Relaxed structures: Cmc21 BaMgF4(010) on Fd-3m Ge(100)

2 cells of BaMgF4(010) on 3 of Ge(100), with [100] along [011]; the film is strained by +4.1% and −2.6% in the plane and −0.3% along its normal. The learned potential PET-MAD placed the film on the substrate, for up to three pairs of terminations. DFT then relaxed up to 6 Å on each side of the interface, with the rest of the substrate held and the rest of the film rigid, and the same atoms of each slab alone.

The interface (12 Ba, 48 F, 48 Ge, 6 H and 12 Mg atoms), relaxed in r2SCAN+rVV10:
126
Lattice="4.0008 0 0 0 12.0024 0 0 0 57.6" pbc="T T F"
H 1.194 2.016 6.825
H 2.812 2.007 6.83
H 1.194 6.016 6.825
H 2.812 6.008 6.83
H 1.194 10.017 6.825
H 2.812 10.009 6.83
Ge 0.005 2.009 7.77
Ge 0.005 6.01 7.77
Ge 0.005 10.011 7.77
Ge 0.003 0.008 9.147
Ge 0.003 4.009 9.147
Ge 0.003 8.01 9.147
Ge 2.004 0.005 10.556
Ge 2.004 4.005 10.556
Ge 2.004 8.006 10.556
Ge 2.001 2.004 11.977
Ge 2.001 6.005 11.977
Ge 2.001 10.006 11.977
Ge 0 2 13.394
Ge 0 6.001 13.394
Ge 0 10.002 13.394
Ge 0 0 14.808
Ge 0 4.001 14.808
Ge 0 8.002 14.808
Ge 2 0 16.223
Ge 2 4.001 16.223
Ge 2 8.002 16.223
Ge 2 2 17.637
Ge 2 6.001 17.637
Ge 2 10.002 17.637
Ge 0 2 19.052
Ge 0 6.001 19.052
Ge 0 10.002 19.052
Ge 0 0 20.466
Ge 0 4.001 20.466
Ge 0 8.002 20.466
Ge 2 0 21.881
Ge 2 4.001 21.881
Ge 2 8.002 21.881
Ge 2 2 23.295
Ge 2 6.001 23.295
Ge 2 10.002 23.295
Ge 4 2.023 24.721
Ge 0.006 6.01 24.726
Ge 3.996 9.98 24.703
Ge 3.975 11.989 26.096
Ge 0.051 4.018 26.174
Ge 3.996 8.01 26.167
Ge 2.022 8.001 27.645
Ge 1.999 11.982 27.558
Ge 2.095 4.047 27.662
Ge 1.209 1.996 28.703
Ge 1.136 10.023 28.791
Ge 1.15 6.019 28.918
F 2.264 6.562 30.913
F 2.252 0.678 31.038
F 2.259 9.735 31.421
F 2.235 3.73 31.468
Ba 0.245 8.172 31.781
Ba 0.227 2.167 31.921
Mg 2.254 5.356 32.486
Mg 2.25 11.367 32.474
F 0.252 5.474 32.685
F 0.25 11.425 32.685
F 2.25 7.2 33.433
F 2.243 1.136 33.548
F 2.257 4.219 34.121
F 2.254 10.194 34.097
F 0.254 2.478 34.878
F 0.255 8.447 34.856
Mg 2.254 2.386 35.046
Mg 2.256 8.383 35.018
Ba 0.258 5.173 35.873
Ba 0.258 11.173 35.85
F 2.26 0.83 36.188
F 2.26 6.831 36.188
F 2.26 3.561 36.596
F 2.26 9.562 36.596
F 0.26 0.561 38.114
F 0.26 6.562 38.114
F 0.259 3.831 38.522
F 0.259 9.832 38.522
Ba 2.261 2.172 38.827
Ba 2.261 8.173 38.827
Mg 0.261 5.389 39.679
Mg 0.261 11.39 39.679
F 2.261 5.458 39.824
F 2.261 11.459 39.824
F 0.26 1.214 40.571
F 0.26 7.216 40.571
F 0.261 4.216 41.239
F 0.261 10.217 41.239
F 2.26 2.457 41.986
F 2.26 8.458 41.986
Mg 0.26 2.389 42.131
Mg 0.26 8.39 42.131
Ba 2.261 5.173 42.98
Ba 2.261 11.175 42.98
F 0.259 0.83 43.287
F 0.259 6.831 43.287
F 0.26 3.561 43.695
F 0.26 9.562 43.695
F 2.261 0.561 45.213
F 2.261 6.562 45.213
F 2.26 3.831 45.621
F 2.26 9.832 45.621
Ba 0.26 2.172 45.926
Ba 0.26 8.173 45.926
Mg 2.262 5.389 46.779
Mg 2.262 11.39 46.779
F 0.261 5.466 46.95
F 0.261 11.467 46.95
F 2.26 1.205 47.703
F 2.26 7.206 47.703
F 2.261 4.151 48.292
F 2.261 10.152 48.292
F 0.26 2.43 49.154
F 0.26 8.431 49.154
Mg 2.261 2.339 49.353
Mg 2.261 8.341 49.353
Ba 0.257 5.123 49.932
Ba 0.257 11.124 49.932
F 2.26 0.696 50.372
F 2.26 6.698 50.372
F 2.259 3.663 50.797
F 2.259 9.664 50.797

The strained slab of Cmc21 BaMgF4(010) alone (12 Ba, 48 F and 12 Mg atoms), relaxed in r2SCAN+rVV10:
72
Lattice="4.0008 0 0 0 12.0024 0 0 0 33.6" pbc="T T F"
F 2.286 0.676 6.91
F 2.286 6.678 6.909
F 2.287 3.707 7.314
F 2.286 9.708 7.316
Ba 0.285 2.139 7.781
Ba 0.284 8.139 7.782
Mg 2.287 5.344 8.339
Mg 2.287 11.346 8.341
F 0.286 5.426 8.549
F 0.286 11.429 8.55
F 2.287 1.142 9.418
F 2.287 7.14 9.419
F 2.286 4.192 9.982
F 2.286 10.194 9.984
F 0.287 2.463 10.75
F 0.287 8.463 10.747
Mg 2.288 2.388 10.93
Mg 2.288 8.389 10.93
Ba 0.286 5.181 11.743
Ba 0.284 11.183 11.743
F 2.287 0.832 12.082
F 2.287 6.833 12.082
F 2.287 3.563 12.49
F 2.287 9.565 12.49
F 0.287 0.563 14.008
F 0.287 6.564 14.008
F 0.286 3.833 14.416
F 0.286 9.835 14.416
Ba 2.288 2.174 14.721
Ba 2.288 8.175 14.721
Mg 0.288 5.391 15.573
Mg 0.288 11.393 15.573
F 2.288 5.46 15.718
F 2.288 11.462 15.718
F 0.287 1.217 16.465
F 0.287 7.218 16.465
F 0.288 4.218 17.133
F 0.288 10.219 17.133
F 2.287 2.459 17.88
F 2.287 8.46 17.88
Mg 0.287 2.391 18.025
Mg 0.287 8.392 18.025
Ba 2.288 5.176 18.874
Ba 2.288 11.177 18.874
F 0.286 0.832 19.181
F 0.286 6.833 19.181
F 0.287 3.563 19.589
F 0.287 9.565 19.589
F 2.288 0.563 21.107
F 2.288 6.564 21.107
F 2.287 3.833 21.515
F 2.287 9.835 21.515
Ba 0.287 2.174 21.82
Ba 0.287 8.175 21.82
Mg 2.289 5.391 22.673
Mg 2.289 11.393 22.673
F 0.287 5.468 22.844
F 0.287 11.469 22.844
F 2.287 1.207 23.597
F 2.287 7.209 23.597
F 2.288 4.153 24.186
F 2.288 10.154 24.186
F 0.287 2.432 25.048
F 0.287 8.433 25.048
Mg 2.288 2.342 25.247
Mg 2.288 8.343 25.247
Ba 0.284 5.125 25.826
Ba 0.284 11.127 25.826
F 2.287 0.699 26.267
F 2.287 6.7 26.267
F 2.286 3.665 26.691
F 2.286 9.666 26.691
